Relaxed surfaces of Mn9Fe4Ga11 (Cmmm)

Miller indices refer to the conventional cell with roughly a = 12.2 Å, b = 19.6 Å, c = 2.7 Å. A slab's termination, or an adsorbate's site, needn't be the most stable one. Unless it was free, the lattice is the bulk crystal's, which may come from another functional.

A (110) slab (4 Fe, 11 Ga and 9 Mn atoms, net moment 4.2 μB), relaxed in r2SCAN with the first 9 atoms held:
24
Lattice="2.7194 0 0 0 11.6908 0 0 0 24.5583" pbc="T T F"
Ga 1.36 9.687 11.149
Mn 0 7.258 11.225
Ga 1.36 4.944 11.383
Fe 0 2.753 11.592
Mn 0 0.021 12.425
Fe 0 8.907 13.239
Ga 1.36 6.731 13.441
Mn 0 4.429 13.599
Ga 1.36 2.056 13.708
Ga 1.36 3.146 7.226
Mn 0 0.918 7.442
Ga 1.36 10.41 7.462
Ga 1.36 6.449 8.852
Mn 0 8.74 8.892
Mn 0 4.169 9.24
Fe 0 11.253 9.647
Ga 1.36 1.743 9.682
Fe 0 0.449 15.144
Ga 1.36 9.982 15.084
Mn 0 7.653 15.607
Mn 0 2.963 15.991
Ga 1.36 5.311 15.953
Mn 0 10.65 17.292
Ga 1.36 1.197 17.364

A (110) slab (4 Fe, 11 Ga and 9 Mn atoms, net moment 3.8 μB), relaxed in r2SCAN with the first 9 atoms held:
24
Lattice="2.7194 0 0 0 11.6908 0 0 0 24.5663" pbc="T T F"
Ga 1.36 4.644 10.888
Mn 0 2.215 10.964
Ga 1.36 11.592 11.122
Fe 0 9.401 11.331
Mn 0 6.669 12.164
Fe 0 3.864 12.978
Ga 1.36 1.688 13.18
Mn 0 11.077 13.338
Ga 1.36 8.704 13.447
Ga 1.36 5.459 7.206
Mn 0 7.682 7.267
Ga 1.36 1.359 8.607
Mn 0 3.713 8.594
Mn 0 10.72 8.953
Fe 0 6.213 9.411
Ga 1.36 8.396 9.436
Ga 1.36 4.949 14.841
Fe 0 7.121 14.92
Mn 0 2.512 15.312
Ga 1.36 0.234 15.702
Mn 0 9.643 15.698
Mn 0 5.755 17.117
Ga 1.36 7.963 17.119
Ga 1.36 3.527 17.314

A (120) slab (12 Fe, 33 Ga and 27 Mn atoms, net moment 9.9 μB), relaxed in r2SCAN with the first 31 atoms held:
72
Lattice="2.7194 0 0 0 31.8281 0 0 0 27.5001" pbc="T T F"
Mn 0 1.659 11.396
Mn 0 29.148 11.485
Ga 1.36 16.036 11.661
Ga 1.36 3.91 12.049
Fe 0 22.582 12.012
Ga 1.36 31.338 12.147
Mn 0 18.271 12.28
Mn 0 6.165 12.612
Ga 1.36 12.541 12.899
Ga 1.36 24.561 12.884
Ga 1.36 8.528 12.978
Ga 1.36 20.588 13.013
Mn 0 26.92 13.252
Mn 0 14.816 13.583
Ga 1.36 1.75 13.701
Fe 0 10.513 13.82
Ga 1.36 29.18 13.814
Ga 1.36 17.04 14.196
Mn 0 3.944 14.374
Mn 0 31.432 14.464
Fe 0 19.16 14.726
Ga 1.36 6.148 14.871
Mn 0 22.076 14.888
Fe 0 24.93 15.008
Mn 0 12.689 15.27
Mn 0 8.35 15.359
Ga 1.36 27.066 15.536
Fe 0 1.784 15.886
Ga 1.36 14.94 15.924
Ga 1.36 10.54 16.021
Mn 0 29.301 16.154
Fe 0 2.997 7.382
Ga 1.36 5.179 7.537
Mn 0 31.214 7.578
Mn 0 7.375 8.321
Ga 1.36 13.919 8.678
Ga 1.36 1.423 8.904
Fe 0 11.842 9.016
Ga 1.36 9.646 9.092
Ga 1.36 29.37 9.065
Mn 0 16.052 9.402
Mn 0 3.838 9.716
Ga 1.36 18.322 9.748
Ga 1.36 22.581 9.726
Fe 0 31.334 10.078
Ga 1.36 6.027 10.257
Mn 0 20.478 10.515
Mn 0 24.682 10.489
Fe 0 8.124 10.832
Ga 1.36 26.947 10.797
Fe 0 13.828 11.063
Mn 0 10.853 11.269
Mn 0 17.212 16.469
Ga 1.36 3.831 16.778
Ga 1.36 19.558 16.836
Ga 1.36 23.571 16.776
Ga 1.36 31.673 16.974
Mn 0 6.112 17.168
Mn 0 25.822 17.463
Fe 0 21.544 17.624
Ga 1.36 8.282 17.846
Ga 1.36 12.74 17.792
Ga 1.36 27.997 18.096
Mn 0 15.008 18.224
Mn 0 10.505 18.351
Fe 0 30.107 18.542
Ga 1.36 17.157 18.937
Mn 0 19.434 19.219
Mn 0 23.629 19.191
Ga 1.36 21.537 19.967
Ga 1.36 25.762 19.982
Mn 0 28.032 20.359

A (100) slab (8 Fe, 22 Ga and 18 Mn atoms, net moment 7.6 μB), relaxed in r2SCAN with the first 18 atoms held:
48
Lattice="2.7194 0 0 0 19.7803 0 0 0 28.6581" pbc="T T F"
Mn 0 1.754 12.634
Mn 0 5.507 12.572
Mn 0 14.27 12.57
Mn 0 18.024 12.63
Fe 0 7.975 13.396
Fe 0 11.782 13.374
Ga 1.36 3.633 13.939
Ga 1.36 16.133 13.931
Ga 1.36 -0.001 14.253
Ga 1.36 9.889 14.405
Ga 1.36 6.243 14.727
Ga 1.36 13.523 14.719
Fe 0 1.892 15.284
Fe 0 17.866 15.262
Mn 0 8.133 16.029
Mn 0 11.644 16.024
Mn 0 4.38 16.089
Mn 0 15.397 16.086
Fe 0 1.96 7.381
Fe 0 17.832 7.378
Ga 1.36 0.006 8.263
Ga 1.36 3.893 8.308
Ga 1.36 15.908 8.313
Mn 0 5.646 9.776
Mn 0 14.139 9.768
Mn 0 1.839 9.863
Mn 0 17.949 9.86
Ga 1.36 7.577 11.104
Ga 1.36 12.222 11.084
Ga 1.36 0.003 11.188
Ga 1.36 3.656 11.172
Ga 1.36 16.119 11.167
Mn 0 9.889 11.552
Mn 0 -0.001 17.106
Ga 1.36 6.229 17.491
Ga 1.36 9.893 17.47
Ga 1.36 13.546 17.486
Ga 1.36 2.332 17.574
Ga 1.36 17.467 17.554
Mn 0 8.059 18.798
Mn 0 11.729 18.796
Mn 0 4.249 18.89
Mn 0 15.536 18.882
Ga 1.36 6.018 20.345
Ga 1.36 9.897 20.395
Ga 1.36 13.783 20.35
Fe 0 7.941 21.28
Fe 0 11.85 21.277

A (010) slab (8 Fe, 22 Ga and 18 Mn atoms, net moment 8.2 μB), relaxed in r2SCAN with the first 28 atoms held:
48
Lattice="2.7194 0 0 0 12.4677 0 0 0 32.9335" pbc="T T F"
Mn 0 0 11.548
Ga 1.36 3.193 11.522
Ga 1.36 6.234 11.526
Ga 1.36 9.275 11.522
Mn 0 4.812 13.277
Mn 0 7.656 13.277
Fe 0 2.162 13.415
Fe 0 10.306 13.415
Ga 1.36 0 13.954
Ga 1.36 6.234 15.122
Ga 1.36 3.507 15.157
Ga 1.36 8.96 15.157
Mn 0 1.357 15.903
Mn 0 11.11 15.903
Mn 0 4.874 17.03
Mn 0 7.593 17.03
Ga 1.36 0 17.815
Ga 1.36 2.719 17.766
Ga 1.36 9.749 17.766
Ga 1.36 6.234 19.044
Fe 0 4.05 19.499
Fe 0 8.418 19.499
Mn 0 1.417 19.657
Mn 0 11.05 19.657
Ga 1.36 0 21.416
Ga 1.36 3.041 21.412
Mn 0 6.234 21.438
Ga 1.36 9.427 21.412
Mn 0 1.413 7.187
Mn 0 11.055 7.187
Ga 1.36 3.546 7.745
Ga 1.36 8.921 7.745
Ga 1.36 6.234 7.939
Ga 1.36 0 9.142
Fe 0 2.181 9.643
Fe 0 10.287 9.643
Mn 0 4.788 9.745
Mn 0 7.679 9.745
Mn 0 1.45 23.198
Mn 0 11.018 23.198
Fe 0 4.066 23.292
Fe 0 8.401 23.292
Ga 1.36 6.234 23.868
Ga 1.36 0 25.003
Ga 1.36 2.69 25.207
Ga 1.36 9.778 25.207
Mn 0 4.809 25.794
Mn 0 7.658 25.794

A (130) slab (8 Fe, 22 Ga and 18 Mn atoms, net moment 9.6 μB), relaxed in r2SCAN with the first 19 atoms held:
48
Lattice="2.7194 0 0 0 21.1556 0 0 0 25.5327" pbc="T T F"
Fe 0 12.057 10.522
Mn 0 4.135 10.644
Ga 1.36 9.914 11.141
Mn 0 18.609 11.207
Ga 1.36 6.209 11.655
Ga 1.36 13.844 11.742
Mn 0 1.735 11.914
Ga 1.36 20.641 12.259
Mn 0 16.095 12.537
Fe 0 8.196 12.564
Ga 1.36 3.828 12.969
Mn 0 11.033 13.258
Ga 1.36 18.214 13.502
Mn 0 5.942 13.934
Fe 0 13.817 13.898
Ga 1.36 1.402 14.197
Mn 0 20.308 14.554
Ga 1.36 8.198 14.728
Ga 1.36 15.82 14.808
Ga 1.36 15.024 7.26
Mn 0 0.75 7.665
Ga 1.36 8.275 7.742
Mn 0 17.103 8.095
Fe 0 3.616 8.155
Ga 1.36 12.476 8.219
Ga 1.36 19.349 8.614
Ga 1.36 5.714 8.688
Mn 0 10.298 8.66
Mn 0 14.42 9.517
Ga 1.36 1.997 9.616
Mn 0 7.716 10.004
Fe 0 20.947 10.12
Ga 1.36 16.528 10.314
Mn 0 3.471 15.238
Ga 1.36 12.186 15.422
Fe 0 10.004 15.832
Mn 0 17.849 15.784
Ga 1.36 5.586 16.145
Fe 0 1.078 16.397
Mn 0 14.301 16.529
Ga 1.36 20.106 17.012
Mn 0 7.695 17.055
Ga 1.36 2.848 17.606
Ga 1.36 16.227 17.71
Mn 0 11.765 17.77
Ga 1.36 9.61 18.163
Fe 0 18.315 18.241
Mn 0 4.966 18.309

A (210) slab (16 Fe, 44 Ga and 36 Mn atoms, net moment 14.5 μB), relaxed in r2SCAN with the first 40 atoms held:
96
Lattice="2.7194 0 0 0 41.4786 0 0 0 26.9615" pbc="T T F"
Mn 0 22.839 11.164
Ga 1.36 6.771 11.276
Ga 1.36 39.219 11.281
Mn 0 15.076 11.631
Fe 0 12.461 11.65
Ga 1.36 31.131 11.92
Mn 0 0.024 12
Mn 0 4.585 12.015
Ga 1.36 20.742 11.993
Mn 0 36.889 11.972
Ga 1.36 10.346 12.065
Fe 0 29.002 12.307
Mn 0 26.4 12.351
Ga 1.36 2.318 12.723
Ga 1.36 34.691 12.712
Mn 0 18.638 12.817
Mn 0 8.183 13.086
Ga 1.36 24.171 13.074
Ga 1.36 13.718 13.457
Ga 1.36 16.444 13.489
Fe 0 32.626 13.472
Fe 0 38.996 13.5
Ga 1.36 6 13.884
Mn 0 21.985 13.876
Mn 0 11.533 14.137
Ga 1.36 36.943 14.249
Ga 1.36 27.913 14.253
Fe 0 1.155 14.623
Mn 0 3.769 14.604
Ga 1.36 19.824 14.893
Mn 0 25.583 14.945
Ga 1.36 9.435 14.966
Mn 0 30.196 14.973
Mn 0 34.758 14.987
Ga 1.36 40.518 15.038
Mn 0 15.094 15.324
Fe 0 17.696 15.28
Ga 1.36 23.385 15.685
Ga 1.36 32.49 15.696
Mn 0 7.331 15.789
Mn 0 30.706 7.173
Ga 1.36 36.269 7.341
Ga 1.36 38.957 7.442
Fe 0 19.977 7.722
Ga 1.36 28.553 7.745
Ga 1.36 17.87 8.067
Mn 0 34.207 8.2
Ga 1.36 9.047 8.361
Mn 0 26.387 8.466
Fe 0 23.736 8.776
Mn 0 6.753 8.921
Mn 0 15.756 8.922
Ga 1.36 32.085 8.941
Ga 1.36 21.61 9.109
Fe 0 40.116 9.225
Mn 0 37.582 9.32
Mn 0 11.16 9.37
Ga 1.36 4.499 9.503
Ga 1.36 0.706 9.565
Ga 1.36 13.543 9.601
Mn 0 29.953 9.895
Mn 0 19.397 10.141
Ga 1.36 35.447 10.129
Ga 1.36 25.088 10.423
Fe 0 2.55 10.501
Ga 1.36 27.762 10.457
Fe 0 8.782 10.607
Ga 1.36 17.255 10.844
Mn 0 33.255 10.91
Mn 0 38.356 16.032
Ga 1.36 12.908 16.106
Fe 0 21.353 16.344
Ga 1.36 2.405 16.48
Ga 1.36 5.077 16.525
Fe 0 27.502 16.495
Mn 0 10.775 16.817
Ga 1.36 36.126 16.928
Mn 0 0.22 17.042
Ga 1.36 16.634 17.35
Ga 1.36 25.582 17.485
Ga 1.36 29.335 17.474
Fe 0 31.379 17.499
Mn 0 18.991 17.625
Mn 0 33.95 17.712
Ga 1.36 8.56 17.847
Mn 0 14.404 18.033
Mn 0 23.325 18.045
Ga 1.36 39.569 17.987
Fe 0 6.432 18.172
Mn 0 3.777 18.478
Ga 1.36 21.077 18.616
Mn 0 37.451 18.71
Ga 1.36 12.302 18.9
Ga 1.36 1.619 19.197
Fe 0 10.191 19.234
Mn 0 40.942 19.747

A (310) slab (12 Fe, 33 Ga and 27 Mn atoms, net moment 11.5 μB), relaxed in r2SCAN with the first 33 atoms held:
72
Lattice="2.7194 0 0 0 30.3182 0 0 0 28.5233" pbc="T T F"
Ga 1.36 1.284 11.498
Mn 0 25.928 11.693
Fe 0 13.257 11.804
Fe 0 23.328 11.968
Ga 1.36 4.803 12.237
Ga 1.36 17.629 12.154
Mn 0 29.589 12.523
Ga 1.36 21.264 12.588
Ga 1.36 8.642 13.043
Mn 0 15.526 13.103
Mn 0 2.706 13.249
Ga 1.36 27.472 13.408
Mn 0 10.985 13.536
Ga 1.36 24.756 13.643
Mn 0 19.212 13.816
Mn 0 6.391 13.96
Ga 1.36 13.339 14.03
Ga 1.36 0.656 14.473
Mn 0 22.648 14.533
Ga 1.36 17.117 14.824
Ga 1.36 4.277 14.912
Fe 0 28.893 15.067
Fe 0 8.638 15.274
Mn 0 26.308 15.366
Ga 1.36 20.642 15.565
Mn 0 14.968 15.76
Fe 0 2.296 15.871
Fe 0 12.368 16.035
Ga 1.36 6.669 16.221
Ga 1.36 24.161 16.304
Mn 0 18.629 16.59
Ga 1.36 10.303 16.655
Ga 1.36 28 17.111
Fe 0 0.093 7.346
Ga 1.36 28.345 7.861
Fe 0 3.783 8.017
Ga 1.36 1.782 8.658
Mn 0 26.325 8.926
Ga 1.36 19.578 9.035
Ga 1.36 5.488 9.237
Ga 1.36 8.128 9.244
Mn 0 17.341 9.829
Mn 0 21.791 9.827
Ga 1.36 24.189 9.819
Mn 0 30.036 9.808
Mn 0 3.364 10.508
Ga 1.36 15.14 10.632
Ga 1.36 27.997 10.702
Fe 0 9.323 10.95
Ga 1.36 11.386 11.014
Mn 0 6.802 11.18
Fe 0 19.557 11.293
Mn 0 4.574 17.181
Mn 0 0.046 17.264
Mn 0 22.14 17.277
Ga 1.36 16.456 17.544
Ga 1.36 13.796 17.759
Mn 0 8.204 17.86
Mn 0 25.854 18.089
Ga 1.36 2.214 18.208
Mn 0 11.682 18.53
Ga 1.36 20.047 18.524
Ga 1.36 6.049 19.066
Fe 0 17.963 19.051
Ga 1.36 23.867 19.177
Ga 1.36 9.657 19.649
Mn 0 15.35 19.616
Fe 0 21.806 19.742
Mn 0 3.854 19.81
Ga 1.36 13.272 20.545
Mn 0 7.653 20.617
Mn 0 11.175 21.29
